Relaxed point defects in SnSiGe6 (R3m)

Each is one defect in a periodic cell, named by the atoms that it adds and removes. Nearby atoms may have rearranged, and its site needn't be the most stable one. Unless it was free, the lattice is the bulk crystal's, which may come from another functional.

One Si vacancy (Ge36Si5Sn6, charge -1, atomic moments summing to 0.6 μB), loosely relaxed in r2SCAN:
47
Lattice="0 9.4006 3.3302 0 0 -9.9905 -12.2118 2.3502 3.3302" pbc="T T T"
Sn 0 0.011 -8.701
Ge -1.964 3.628 -7.566
Ge 0 7.24 -7.368
Ge -0.011 2.292 -6.856
Ge -8.141 2.346 -6.676
Ge -2.041 5.937 -6.716
Sn -4.03 2.347 -6.625
Ge -2.137 5.872 -4.254
Ge -4.12 9.325 -4.254
Ge -8.088 2.253 -4.216
Ge -6.065 5.896 -4.211
Ge -10.265 5.981 -4.218
Si -8.164 9.436 -4.13
Si -4.012 2.296 -4.044
Ge -2.028 8.231 -3.565
Ge -4.091 4.638 -3.366
Ge -6.165 8.237 -3.385
Ge -10.171 8.296 -3.36
Ge -1.962 1.147 -3.259
Sn -8.19 4.687 -3.289
Ge -12.208 4.599 -0.961
Ge -1.895 8.307 -1.002
Ge -6.025 1.214 -0.9
Ge -4.064 4.614 -0.901
Ge -10.065 8.233 -0.896
Ge -6.169 8.244 -0.905
Si -0.008 4.747 -0.751
Ge -1.891 1.118 -0.664
Si -8.181 4.65 -0.697
Ge -10.233 10.601 -0.254
Sn -4.02 7.067 -0.06
Ge -6.113 3.53 -0.025
Ge -2.011 3.526 -0.046
Ge -8.121 6.988 -0.031
Sn -12.205 7.051 -0.014
Ge -6.05 10.564 -0.035
Ge -10.244 3.48 0.06
Ge -10.291 10.639 2.315
Ge -8.149 6.959 2.437
Ge -6.158 3.564 2.457
Si -4.066 7.077 2.532
Ge -10.28 3.476 2.675
Ge -10.219 5.9 3.312
Ge -6.079 5.896 3.286
Sn -8.175 9.421 3.279
Ge -4.05 9.392 3.279
Ge -12.203 9.443 3.355

One Si vacancy (Ge36Si5Sn6, charge -3, atomic moments summing to 0.6 μB), loosely relaxed in r2SCAN:
47
Lattice="0 9.4006 3.3302 0 0 -9.9905 -12.2118 2.3502 3.3302" pbc="T T T"
Ge -1.951 3.677 -7.576
Ge -0.002 2.379 -6.779
Ge -8.219 2.356 -6.737
Sn -4.029 2.366 -6.657
Ge -1.988 6.021 -6.745
Sn -12.197 2.408 -4.93
Ge -8.102 2.258 -4.262
Ge -2.131 5.892 -4.268
Ge -4.106 9.322 -4.265
Ge -6.063 5.888 -4.222
Ge -10.272 6.028 -4.249
Si -4.018 2.304 -4.078
Si -8.164 9.423 -4.115
Ge -2.037 8.231 -3.495
Ge -6.058 1.176 -3.388
Ge -4.076 4.639 -3.378
Ge -6.153 8.239 -3.398
Ge -10.248 8.37 -3.419
Ge -1.985 1.158 -3.264
Sn -8.21 4.7 -3.324
Ge -1.906 8.289 -0.973
Ge -6.011 1.195 -0.909
Ge -12.205 4.615 -0.937
Ge -4.029 4.585 -0.901
Ge -10.077 8.241 -0.941
Ge -6.161 8.233 -0.914
Si -0.005 4.722 -0.763
Ge -1.691 0.946 -0.693
Si -8.174 4.653 -0.74
Ge -10.179 10.578 -0.164
Ge -1.973 3.425 -0.073
Ge -6.115 3.525 -0.053
Ge -8.135 6.986 -0.052
Sn -4.017 7.044 -0.033
Sn -12.209 7.061 -0.008
Ge -10.219 3.487 0.062
Ge -6.187 3.552 2.437
Ge -8.181 6.931 2.43
Ge -10.279 10.618 2.351
Ge -10.498 3.309 2.649
Si -4.073 7.076 2.553
Ge -0.015 7.561 2.574
Ge -3.985 9.412 3.247
Ge -10.245 5.785 3.259
Ge -6.092 5.888 3.269
Sn -8.16 9.394 3.293
Ge -12.202 9.403 3.354

One interstitial Sn atom (Ge36Si6Sn7, charge +2), loosely relaxed in r2SCAN:
49
Lattice="0 9.4006 3.3302 0 0 -9.9905 -12.2118 2.3502 3.3302" pbc="T T T"
Ge -2.045 3.433 -7.582
Sn -2.279 6.009 -6.803
Ge -0.015 2.192 -6.735
Ge -8.154 2.387 -6.691
Sn -4.158 2.329 -6.609
Ge -0.068 4.747 -5.786
Ge -8.169 2.295 -4.232
Ge -0.044 2.261 -4.187
Ge -10.223 5.88 -4.214
Ge -6.081 5.946 -4.204
Ge -4.109 9.327 -4.221
Si -4.136 2.352 -4.072
Ge -2.16 5.898 -4.088
Si -0.034 9.282 -4.103
Si -8.08 9.498 -4.135
Ge -6.143 1.202 -3.351
Ge -2.124 1.205 -3.358
Ge -10.06 8.293 -3.405
Ge -6.158 8.266 -3.378
Sn -8.14 4.691 -3.272
Ge -4.149 4.656 -3.323
Ge -2.069 8.234 -3.329
Sn -0.007 4.691 -3.066
Ge -2.15 1.214 -0.904
Ge -6.11 1.301 -0.888
Ge -4.137 4.651 -0.858
Ge -10.115 8.276 -0.853
Ge -6.255 8.305 -0.919
Ge -2.02 8.294 -0.866
Si -8.186 4.722 -0.734
Si -0.059 4.715 -0.557
Ge -0.023 7.094 -0.065
Sn -0.029 0.073 0.022
Ge -2.104 3.519 -0.038
Ge -10.185 3.555 -0.013
Ge -6.187 3.584 -0.009
Ge -8.164 7.021 -0.014
Sn -4.159 7.099 -0.046
Ge -10.2 10.599 -0.039
Ge -6.197 3.616 2.447
Ge -10.273 10.654 2.423
Ge -10.137 3.599 2.457
Ge -8.222 7.023 2.456
Si -4.397 7.253 2.477
Ge -10.228 5.904 3.327
Ge -6.207 5.921 3.321
Sn -8.182 9.449 3.322
Ge -4.163 9.493 3.308
Ge -12.14 9.434 5.717

One interstitial Sn atom (Ge36Si6Sn7, charge +4), relaxed in r2SCAN:
49
Lattice="0 9.4006 3.3302 0 0 -9.9905 -12.2118 2.3502 3.3302" pbc="T T T"
Sn -2.059 1.15 -8.325
Ge -1.887 3.736 -7.487
Ge -0.011 6.935 -7.53
Ge -8.128 2.301 -6.654
Sn -4.178 2.369 -6.597
Ge -2.104 6.035 -6.609
Ge -8.087 2.283 -4.196
Ge -6.035 5.863 -4.213
Ge -2.109 5.86 -4.178
Ge -10.183 5.961 -4.225
Ge -4.243 9.186 -4.152
Si -8.19 9.4 -4.079
Si -4.05 2.328 -4.045
Ge -1.985 1.171 -3.516
Ge -4.072 4.643 -3.346
Ge -12.096 4.732 -3.278
Sn -8.16 4.691 -3.29
Ge -6.305 8.109 -3.274
Ge -2.001 8.143 -3.282
Ge -10.171 8.244 -3.305
Sn -12.073 11.72 -3.337
Ge -2.147 1.24 -1.052
Ge -6.087 1.252 -0.898
Ge -4.098 4.634 -0.891
Ge -10.07 8.239 -0.856
Ge -12.132 4.657 -0.83
Si -8.132 4.71 -0.752
Ge -6.204 8.245 -0.827
Ge -1.942 8.223 -0.834
Si -12.064 11.706 -0.673
Ge -6.143 3.547 -0.056
Ge -2.007 3.624 -0.074
Ge -10.118 3.527 -0.014
Ge -8.138 6.995 0.015
Sn -4.085 7.044 -0.009
Sn -12.179 7.083 0.046
Ge -6.067 10.559 -0.028
Ge -10.055 10.518 0.064
Ge -10.04 3.648 2.434
Ge -6.22 3.612 2.391
Ge -8.137 6.98 2.458
Si -4.125 7.029 2.542
Ge -10.223 10.611 2.5
Si -12.167 7.076 2.58
Ge -4.162 9.336 3.241
Ge -10.163 5.929 3.322
Ge -6.103 5.884 3.319
Ge -12.188 9.375 3.339
Sn -8.114 9.382 3.37

One interstitial Sn atom (Ge36Si6Sn7, charge -2), loosely relaxed in r2SCAN:
49
Lattice="0 9.4006 3.3302 0 0 -9.9905 -12.2118 2.3502 3.3302" pbc="T T T"
Ge -1.895 3.347 -7.656
Ge -0.021 6.909 -7.513
Ge -8.326 2.339 -6.848
Sn -4.097 2.279 -6.762
Ge -1.956 5.552 -6.662
Ge -6.146 5.715 -6.631
Sn -0.552 9.278 -6.574
Ge -3.296 8.506 -6.078
Ge -8.26 2.358 -4.401
Ge -10.195 5.946 -4.322
Si -4.079 2.36 -4.168
Ge -6.062 5.878 -4.173
Ge -2.085 5.878 -4.179
Si -0.035 9.336 -4.071
Si -8.158 9.398 -4.116
Ge -4.077 9.139 -3.917
Ge -1.903 1.342 -3.613
Ge -6.232 1.329 -3.505
Ge -12.087 4.618 -3.528
Ge -10.153 8.239 -3.367
Sn -8.184 4.701 -3.307
Ge -4.067 4.666 -3.342
Ge -6.209 8.185 -3.261
Ge -1.974 8.151 -3.118
Ge -1.848 1.755 -1.215
Ge -12.068 4.702 -1.108
Ge -6.371 1.63 -1.043
Ge -4.091 4.896 -0.86
Ge -10.141 8.321 -0.889
Si -8.213 4.85 -0.751
Ge -6.23 8.328 -0.809
Ge -1.881 8.292 -0.706
Ge -1.959 3.857 -0.069
Ge -10.203 10.624 -0.069
Ge -10.157 3.607 -0.02
Ge -6.181 3.802 -0.03
Sn -12.188 7.033 0.018
Ge -8.206 7.122 -0.008
Sn -4.082 7.315 0.275
Sn -4.12 9.953 2.012
Ge -6.271 3.471 2.402
Ge -8.111 6.961 2.436
Ge -10.181 10.697 2.432
Ge -10.422 3.453 2.452
Si -12.102 7.205 2.57
Si -4.014 6.594 2.762
Ge -10.18 5.851 3.223
Sn -8.114 9.41 3.315
Ge -12.087 9.464 3.365

One interstitial Sn atom (Ge36Si6Sn7, charge -4), loosely relaxed in r2SCAN:
49
Lattice="0 9.4006 3.3302 0 0 -9.9905 -12.2118 2.3502 3.3302" pbc="T T T"
Ge -1.9 3.471 -7.631
Ge -6.374 3.603 -7.256
Sn -4.112 2.32 -6.845
Ge -1.883 5.761 -6.78
Sn -0.113 9.38 -6.637
Ge -8.271 2.268 -6.517
Ge -6.026 5.85 -6.386
Ge -2.081 5.895 -4.343
Ge -4.062 9.231 -4.295
Si -4.069 2.291 -4.188
Ge -0.079 2.262 -4.165
Ge -10.184 5.877 -4.157
Ge -8.166 2.243 -4.071
Si -0.07 9.399 -4.071
Ge -5.996 5.901 -3.972
Si -8.126 9.393 -4.029
Ge -2.105 1.075 -3.423
Ge -3.977 4.575 -3.402
Ge -12.193 4.648 -3.319
Sn -0.013 4.717 -3.294
Ge -10.133 8.222 -3.33
Ge -6.106 8.245 -3.303
Ge -2.043 8.178 -3.283
Sn -8.125 4.673 -3.136
Ge -2.985 5.096 -1.232
Ge -2.245 1.17 -0.956
Ge -6.236 8.235 -0.875
Ge -10.199 8.397 -0.854
Ge -2.233 8.037 -0.778
Si -8.402 4.871 -0.6
Sn -4.487 2.914 -0.155
Ge -1.516 3.45 -0.093
Ge -6.058 10.514 -0.058
Ge -8.275 7.185 0.041
Ge -10.272 10.663 0.046
Ge -10.272 3.572 0.09
Sn -4.616 6.517 0.194
Ge -6.409 4.49 0.501
Ge -5.929 10.338 2.362
Ge -7.987 7.008 2.545
Ge -10.221 10.688 2.508
Ge -10.182 3.555 2.562
Si -11.873 7.128 2.587
Si -3.995 6.716 2.651
Ge -4.043 8.996 3.212
Ge -12.2 9.441 3.233
Ge -9.995 5.895 3.375
Sn -8.111 9.458 3.402
Ge -12.131 9.329 5.701

One interstitial Sn atom (Ge36Si6Sn7, charge -1, atomic moments summing to 0.5 μB), loosely relaxed in r2SCAN:
49
Lattice="0 9.4006 3.3302 0 0 -9.9905 -12.2118 2.3502 3.3302" pbc="T T T"
Ge -1.912 3.366 -7.634
Ge -0.008 6.891 -7.53
Ge -8.303 2.331 -6.846
Sn -4.107 2.282 -6.76
Ge -1.99 5.606 -6.709
Ge -6.169 5.731 -6.644
Sn -0.49 9.241 -6.543
Ge -3.24 8.489 -6.072
Ge -8.257 2.341 -4.4
Ge -10.202 5.942 -4.323
Si -4.088 2.386 -4.17
Ge -6.08 5.873 -4.178
Ge -2.089 5.923 -4.22
Si -8.151 9.384 -4.078
Si -0.028 9.346 -4.03
Ge -4.084 9.151 -3.925
Ge -1.951 1.321 -3.627
Ge -6.215 1.316 -3.54
Ge -12.098 4.633 -3.52
Ge -4.063 4.694 -3.369
Ge -10.154 8.221 -3.356
Sn -8.195 4.688 -3.312
Sn -0.002 4.702 -3.325
Ge -6.193 8.173 -3.255
Ge -1.984 8.174 -3.11
Ge -1.646 1.766 -1.24
Ge -6.416 1.577 -1.101
Ge -12.105 4.703 -1.101
Sn -4.023 0.819 -1.038
Ge -4.099 4.799 -0.891
Ge -10.138 8.301 -0.883
Si -8.228 4.849 -0.757
Ge -6.222 8.327 -0.805
Ge -1.902 8.282 -0.68
Ge -6.207 3.762 -0.055
Ge -10.199 10.599 -0.059
Ge -10.177 3.601 -0.026
Ge -1.961 3.85 -0.05
Ge -8.194 7.12 -0.008
Sn -4.097 7.196 0.19
Ge -10.403 3.451 2.45
Ge -6.266 3.481 2.389
Ge -8.139 6.939 2.428
Ge -10.169 10.69 2.436
Si -12.125 7.218 2.56
Si -4.068 6.665 2.701
Ge -10.211 5.85 3.222
Sn -8.122 9.371 3.35
Ge -12.085 9.471 3.36

One interstitial Sn atom (Ge36Si6Sn7, charge -3, atomic moments summing to 0.4 μB), loosely relaxed in r2SCAN:
49
Lattice="0 9.4006 3.3302 0 0 -9.9905 -12.2118 2.3502 3.3302" pbc="T T T"
Ge -1.899 3.475 -7.592
Ge -6.358 3.598 -7.28
Sn -4.112 2.324 -6.794
Ge -1.887 5.782 -6.778
Sn -0.079 9.346 -6.617
Ge -8.254 2.267 -6.528
Ge -6.01 5.84 -6.392
Ge -2.076 5.89 -4.335
Ge -4.061 9.253 -4.297
Si -4.086 2.292 -4.16
Ge -0.078 2.265 -4.163
Ge -10.19 5.873 -4.159
Ge -8.163 2.245 -4.084
Si -0.057 9.389 -4.055
Ge -6.006 5.903 -3.975
Si -8.118 9.387 -4.034
Ge -2.11 1.084 -3.421
Ge -3.987 4.591 -3.409
Ge -12.189 4.633 -3.312
Sn -0.009 4.714 -3.293
Ge -10.119 8.214 -3.33
Ge -6.098 8.249 -3.313
Ge -2.048 8.177 -3.304
Sn -8.131 4.673 -3.148
Ge -2.951 5.11 -1.255
Ge -2.194 1.126 -0.936
Ge -6.229 8.248 -0.882
Ge -10.194 8.391 -0.856
Ge -2.219 8.051 -0.797
Si -8.417 4.863 -0.618
Sn -4.525 2.965 -0.15
Ge -1.565 3.421 -0.064
Ge -0.006 7.052 -0.088
Ge -8.274 7.174 0.036
Ge -6.072 10.517 -0.049
Ge -10.258 10.654 0.042
Ge -10.279 3.559 0.091
Sn -4.567 6.551 0.173
Ge -6.415 4.552 0.499
Ge -5.971 10.374 2.378
Ge -7.976 6.982 2.537
Ge -10.252 10.672 2.499
Ge -10.171 3.55 2.563
Si -3.988 6.749 2.642
Si -11.896 7.091 2.585
Ge -4.061 9.046 3.2
Ge -9.998 5.889 3.367
Sn -8.145 9.431 3.395
Ge -12.117 9.308 5.705

One interstitial Ge atom (Ge37Si6Sn6, charge +4), loosely relaxed in r2SCAN:
49
Lattice="0 9.4006 3.3302 0 0 -9.9905 -12.2118 2.3502 3.3302" pbc="T T T"
Sn -0.021 0.005 -9.923
Ge -1.944 3.445 -7.53
Ge -8.148 2.312 -6.665
Sn -4.12 2.388 -6.602
Ge -1.059 5.343 -5.927
Ge -8.136 2.273 -4.212
Ge -10.206 5.89 -4.209
Ge -6.045 5.913 -4.195
Ge -4.08 9.347 -4.165
Si -4.068 2.318 -4.062
Si -8.117 9.42 -4.086
Ge -2.204 5.987 -3.863
Ge -6.089 1.213 -3.327
Ge -2.051 1.206 -3.33
Ge -12.104 4.63 -3.302
Ge -4.151 4.611 -3.298
Sn -8.129 4.671 -3.278
Ge -10.027 8.169 -3.317
Ge -6.12 8.224 -3.348
Ge -2.005 8.355 -3.271
Ge -2.11 1.191 -0.863
Ge -6.107 1.264 -0.873
Ge -10.094 8.288 -0.853
Ge -6.304 8.338 -0.905
Ge -12.203 4.589 -0.83
Ge -4.133 4.607 -0.828
Ge -1.965 8.272 -0.784
Si -8.167 4.722 -0.732
Si -12.17 11.726 -0.719
Ge -2.035 3.556 -0.055
Sn -4.179 7.103 -0.092
Ge -10.148 3.533 0.007
Ge -6.187 3.556 0.012
Ge -8.163 7.029 0.006
Ge -10.156 10.593 0.004
Sn -12.151 7.014 0.089
Ge -2.451 6.067 2.206
Ge -10.117 3.518 2.468
Ge -6.214 3.555 2.462
Ge -8.215 6.991 2.46
Si -4.511 7.299 2.472
Ge -10.221 10.64 2.464
Si -12.199 7.039 2.661
Ge -10.211 5.828 3.317
Ge -6.212 5.848 3.34
Ge -12.172 9.37 3.26
Sn -8.152 9.396 3.363
Ge -4.121 9.497 3.356
Ge -12.102 9.332 5.771

One interstitial Ge atom (Ge37Si6Sn6, charge -2), loosely relaxed in r2SCAN:
49
Lattice="0 9.4006 3.3302 0 0 -9.9905 -12.2118 2.3502 3.3302" pbc="T T T"
Ge -1.638 3.3 -7.737
Ge -8.127 2.326 -6.66
Ge -0.861 5.253 -6.563
Sn -3.933 2.805 -6.54
Ge -3.199 5.624 -6.145
Ge -0.019 2.224 -4.298
Ge -10.237 5.874 -4.261
Ge -8.111 2.271 -4.211
Ge -6.05 5.961 -4.129
Si -7.991 9.425 -4.099
Ge -4.051 9.631 -4.065
Si -4.062 2.422 -3.995
Ge -2.425 6.027 -3.899
Sn -0.127 4.749 -3.667
Ge -9.991 8.252 -3.494
Ge -12.046 4.349 -3.445
Ge -6.056 1.198 -3.341
Ge -2.061 1.175 -3.344
Sn -8.145 4.705 -3.302
Ge -6.005 8.297 -3.314
Ge -2.058 8.351 -3.3
Ge -4.229 4.657 -3.01
Si -0.022 4.668 -1.012
Ge -10.074 8.194 -1.004
Ge -2.105 1.196 -0.904
Ge -6.068 1.311 -0.855
Ge -1.981 8.284 -0.857
Ge -6.158 8.252 -0.844
Si -12.134 11.486 -0.814
Si -8.177 4.703 -0.738
Ge -4.149 4.603 -0.592
Ge -1.98 3.512 -0.133
Ge -10.091 10.459 -0.088
Ge -10.197 3.531 -0.028
Ge -8.161 7.006 -0.032
Ge -6.234 3.559 0.123
Sn -4.061 7.089 0.166
Ge -8.297 7.003 2.442
Ge -10.22 10.627 2.36
Ge -10.134 3.523 2.46
Ge -6.222 3.668 2.566
Si -4.331 7.32 2.709
Ge -12.175 9.35 3.084
Ge -10.311 5.865 3.254
Sn -0.024 9.279 3.281
Sn -8.144 9.43 3.337
Ge -6.257 6.036 3.366
Ge -4.119 9.582 3.423
Ge -11.972 9.298 5.497

One interstitial Ge atom (Ge37Si6Sn6, charge -4), relaxed in r2SCAN:
49
Lattice="0 9.4006 3.3302 0 0 -9.9905 -12.2118 2.3502 3.3302" pbc="T T T"
Ge -2.031 3.465 -7.561
Ge -6.128 3.451 -7.462
Ge -0.092 6.99 -7.465
Ge -8.188 2.335 -6.66
Ge -0.007 2.333 -6.678
Ge -6.126 5.795 -6.651
Ge -2.14 5.768 -6.736
Sn -0.296 9.429 -6.577
Sn -4.025 2.194 -6.424
Ge -2.009 1.087 -4.54
Ge -2.181 5.784 -4.282
Ge -10.292 5.923 -4.256
Ge -8.321 2.284 -4.196
Ge -6.135 5.963 -4.163
Ge -4.186 9.191 -4.107
Si -8.223 9.411 -4.034
Si -0.149 9.372 -4.038
Si -4.345 2.429 -3.808
Ge -2.097 8.036 -3.391
Sn -8.222 4.711 -3.267
Ge -4.193 4.746 -3.269
Sn -0.048 4.685 -3.27
Ge -10.232 8.238 -3.32
Ge -6.339 1.229 -3.23
Ge -6.261 8.236 -3.227
Ge -3.265 0.988 -2.296
Ge -1.146 1.888 -1.542
Ge -1.863 8.073 -0.97
Ge -12.109 4.606 -0.827
Ge -4.057 4.713 -0.783
Ge -10.168 8.264 -0.841
Ge -6.237 8.3 -0.77
Ge -5.938 1.146 -0.741
Si -8.094 4.689 -0.695
Ge -1.958 3.635 -0.003
Ge -8.172 7.02 0.04
Ge -10.335 10.601 -0.003
Ge -6.079 3.508 0.053
Ge -10.077 3.56 0.056
Sn -4.057 7.177 0.142
Ge -10.231 3.464 2.539
Ge -8.162 6.96 2.505
Ge -10.209 10.674 2.494
Si -12.176 7.152 2.638
Si -4.147 7.028 2.702
Ge -10.218 5.85 3.283
Ge -3.841 9.338 3.43
Ge -12.111 9.404 3.381
Sn -8.132 9.413 3.403

One interstitial Ge atom (Ge37Si6Sn6, charge +1, atomic moments summing to 0.5 μB), loosely relaxed in r2SCAN:
49
Lattice="0 9.4006 3.3302 0 0 -9.9905 -12.2118 2.3502 3.3302" pbc="T T T"
Ge -1.962 3.524 -7.516
Ge -8.157 2.281 -6.691
Sn -4.073 2.327 -6.627
Sn -12.159 2.379 -6.593
Ge -6.184 5.787 -6.636
Ge -2.076 5.819 -6.608
Ge -8.145 2.262 -4.227
Ge -10.239 5.859 -4.203
Ge -6.052 5.884 -4.172
Ge -2.115 5.905 -4.153
Ge -12.091 9.256 -4.176
Ge -4.072 9.304 -4.186
Si -4.084 2.345 -4.071
Si -8.129 9.364 -4.077
Ge -2.011 8.239 -3.395
Ge -6.102 1.2 -3.349
Ge -2.06 1.199 -3.336
Ge -12.205 4.653 -3.338
Sn -8.143 4.662 -3.286
Ge -4.079 4.659 -3.328
Sn -0.009 4.682 -3.3
Ge -10.058 8.138 -3.286
Ge -6.12 8.204 -3.332
Ge -6.087 1.227 -0.884
Ge -12.208 4.608 -0.87
Ge -4.106 4.593 -0.858
Ge -1.972 8.232 -0.91
Ge -6.214 8.292 -0.86
Ge -2.12 1.329 -0.798
Ge -10.106 8.243 -0.831
Si -8.147 4.71 -0.738
Si -12.191 11.734 -0.723
Ge -10.148 3.532 -0.036
Ge -6.155 3.523 -0.003
Ge -2.004 3.659 0.024
Ge -8.144 7.018 0.009
Sn -4.146 7.016 0.01
Ge -10.174 10.574 -0.023
Ge -2.066 8.123 1.837
Ge -10.084 3.556 2.418
Ge -10.195 10.627 2.432
Ge -6.194 3.499 2.462
Ge -8.163 6.947 2.477
Si -12.189 7.056 2.576
Si -4.193 7.004 2.655
Ge -10.206 5.857 3.32
Ge -12.139 9.369 3.279
Sn -8.148 9.373 3.362
Ge -4.142 9.383 3.355

One interstitial Ge atom (Ge37Si6Sn6, charge -1, atomic moments summing to 0.6 μB), loosely relaxed in r2SCAN:
49
Lattice="0 9.4006 3.3302 0 0 -9.9905 -12.2118 2.3502 3.3302" pbc="T T T"
Ge -1.666 3.285 -7.682
Ge -8.126 2.328 -6.659
Ge -0.899 5.312 -6.594
Sn -3.973 2.729 -6.548
Ge -3.219 5.625 -6.208
Ge -0.012 2.224 -4.274
Ge -10.234 5.886 -4.259
Ge -8.105 2.276 -4.211
Ge -6.041 5.956 -4.146
Si -7.98 9.428 -4.106
Ge -4.041 9.579 -4.073
Si -4.063 2.405 -3.997
Ge -2.388 5.988 -3.953
Sn -0.092 4.739 -3.61
Ge -9.966 8.256 -3.474
Ge -12.04 4.372 -3.414
Ge -6.062 1.196 -3.339
Ge -2.058 1.177 -3.341
Sn -8.142 4.709 -3.308
Ge -6.01 8.289 -3.314
Ge -2.039 8.322 -3.307
Ge -4.208 4.65 -3.043
Si -0.034 4.668 -0.972
Ge -10.065 8.214 -0.99
Ge -2.113 1.194 -0.883
Ge -6.074 1.311 -0.859
Ge -6.165 8.259 -0.851
Ge -1.976 8.267 -0.852
Si -12.125 11.507 -0.801
Si -8.182 4.71 -0.745
Ge -4.149 4.613 -0.616
Ge -1.995 3.52 -0.098
Ge -10.087 10.478 -0.079
Ge -10.188 3.531 -0.024
Ge -8.159 7.008 -0.033
Ge -6.234 3.568 0.094
Sn -4.072 7.092 0.145
Ge -8.311 7.011 2.437
Ge -10.218 10.63 2.371
Ge -10.128 3.528 2.458
Ge -6.228 3.665 2.536
Si -4.376 7.323 2.675
Ge -12.169 9.343 3.107
Ge -10.307 5.864 3.253
Ge -6.286 6.021 3.348
Sn -0.018 9.31 3.302
Sn -8.144 9.431 3.335
Ge -4.133 9.574 3.428
Ge -11.921 9.339 5.525

One interstitial Ge atom (Ge37Si6Sn6, charge -3, atomic moments summing to 0.5 μB), loosely relaxed in r2SCAN:
49
Lattice="0 9.4006 3.3302 0 0 -9.9905 -12.2118 2.3502 3.3302" pbc="T T T"
Ge -2.009 3.491 -7.557
Ge -0.083 7.007 -7.426
Ge -2.141 5.799 -6.706
Ge -8.194 2.322 -6.632
Sn -4.115 2.262 -6.583
Ge -6.147 5.804 -6.636
Sn -0.259 9.433 -6.514
Ge -1.941 1.272 -4.752
Ge -10.273 5.954 -4.256
Ge -8.248 2.278 -4.17
Ge -2.181 5.836 -4.234
Ge -6.099 5.882 -4.152
Ge -4.161 9.209 -4.136
Si -8.199 9.394 -4.03
Si -0.115 9.406 -3.977
Si -4.197 2.282 -3.949
Ge -4.129 4.613 -3.312
Ge -12.182 4.724 -3.32
Sn -8.224 4.708 -3.268
Ge -2.093 8.115 -3.288
Ge -6.215 8.197 -3.258
Ge -10.218 8.251 -3.304
Sn -0.036 4.768 -3.249
Ge -3.125 0.746 -2.299
Ge -1.1 1.833 -1.545
Ge -4.068 4.585 -0.836
Ge -12.074 4.686 -0.753
Ge -2.03 8.244 -0.789
Ge -10.148 8.3 -0.829
Ge -6.245 8.252 -0.8
Si -8.116 4.691 -0.704
Si -0.018 4.873 -0.679
Ge -6.121 3.472 0.022
Ge -1.957 3.596 -0.021
Ge -8.183 7.018 0.036
Ge -10.288 10.626 0.021
Ge -10.077 3.561 0.094
Sn -4.149 7.006 0.112
Ge 0.001 7.148 0.092
Ge -6.241 10.577 0.077
Ge -6.214 3.494 2.49
Ge -8.178 6.956 2.497
Ge -10.258 10.687 2.518
Ge -10.229 3.495 2.578
Ge -6.017 10.51 2.575
Si -4.172 7.006 2.675
Ge -10.249 5.907 3.288
Ge -3.927 9.322 3.392
Sn -8.193 9.392 3.405

One interstitial Si atom (Ge36Si7Sn6, charge +4), loosely relaxed in r2SCAN:
49
Lattice="0 9.4006 3.3302 0 0 -9.9905 -12.2118 2.3502 3.3302" pbc="T T T"
Ge -1.93 3.572 -7.546
Ge -2.029 5.926 -6.767
Ge -8.079 2.348 -6.692
Sn -4.012 2.375 -6.641
Si -1.662 8.418 -4.448
Ge -4.032 9.358 -4.3
Ge -8.05 2.311 -4.237
Ge -6.035 5.924 -4.239
Ge -2.07 5.91 -4.233
Ge -10.153 5.97 -4.232
Si -4.049 2.352 -4.097
Si -11.892 2.529 -4.095
Ge -12.11 9.322 -4.136
Si -8.1 9.457 -4.113
Ge -6.047 1.201 -3.37
Ge -6.15 8.198 -3.363
Ge -2.001 1.346 -3.311
Sn -8.123 4.701 -3.292
Ge -4.135 4.676 -3.348
Ge -12.135 4.8 -3.337
Ge -10.059 8.24 -3.321
Ge -2.895 7.77 -2.516
Ge -6.046 1.263 -0.912
Ge -4.023 4.589 -0.878
Ge -12.145 4.685 -0.871
Ge -10.03 8.278 -0.874
Ge -6.166 8.292 -0.891
Ge -2.053 1.256 -0.83
Si -8.082 4.731 -0.747
Ge -1.839 8.335 -0.375
Ge -6.093 3.549 -0.032
Ge -10.106 3.578 -0.024
Ge -1.957 3.585 -0.018
Ge -8.095 7.032 -0.014
Sn -12.14 7.124 0.046
Ge -10.05 10.582 -0.015
Sn -4.124 6.996 0.07
Ge -9.988 3.633 2.44
Ge -6.119 3.556 2.428
Ge -8.104 6.999 2.438
Ge -10.188 10.668 2.444
Si -12.159 7.058 2.59
Si -4.082 7.075 2.636
Ge -4.081 9.419 3.169
Sn -12.113 2.398 3.296
Ge -10.136 5.928 3.301
Ge -6.087 5.867 3.282
Sn -8.098 9.41 3.335
Ge -12.052 9.348 3.379

One interstitial Si atom (Ge36Si7Sn6, charge -2), loosely relaxed in r2SCAN:
49
Lattice="0 9.4006 3.3302 0 0 -9.9905 -12.2118 2.3502 3.3302" pbc="T T T"
Ge -2.024 3.553 -7.502
Ge -0.007 2.27 -6.893
Ge -8.2 2.278 -6.675
Ge -2.106 5.848 -6.663
Ge -6.099 5.873 -6.656
Sn -4.096 2.361 -6.452
Ge -10.266 5.903 -4.283
Si -0.061 9.342 -4.341
Ge -8.334 2.289 -4.201
Ge -2.153 5.857 -4.222
Ge -6.098 5.974 -4.171
Si -8.218 9.375 -4.054
Si -4.351 2.566 -3.897
Ge -4.182 9.28 -3.897
Ge -2.014 8.175 -3.459
Sn -0.065 4.554 -3.366
Ge -6.301 1.308 -3.272
Sn -8.185 4.714 -3.305
Ge -10.24 8.209 -3.342
Ge -0.939 0.546 -3.229
Ge -4.155 4.845 -3.195
Ge -6.271 8.227 -3.198
Si -3.208 0.929 -2.78
Ge -12.007 4.574 -1.148
Ge -1.67 7.972 -1.073
Ge -10.171 8.196 -0.854
Ge -6.095 1.241 -0.773
Ge -6.273 8.347 -0.755
Si -8.03 4.692 -0.749
Ge -4.098 4.974 -0.686
Ge -2.497 1.315 -0.566
Sn -0.189 0.037 -0.344
Ge -10.032 3.52 -0.148
Ge -10.348 10.542 -0.068
Ge -6.034 3.582 0.042
Ge -2.118 3.641 0.045
Ge -8.166 6.996 0.02
Sn -3.96 7.612 0.168
Ge -10.121 3.463 2.342
Ge -0.064 6.905 2.379
Ge -10.278 10.545 2.407
Ge -6.194 3.522 2.514
Si -12.182 6.76 2.533
Ge -8.156 6.944 2.468
Si -4.106 7.106 2.689
Ge -12.088 9.024 3.233
Ge -10.137 5.73 3.259
Sn -8.189 9.38 3.373
Ge -4.278 9.336 3.68
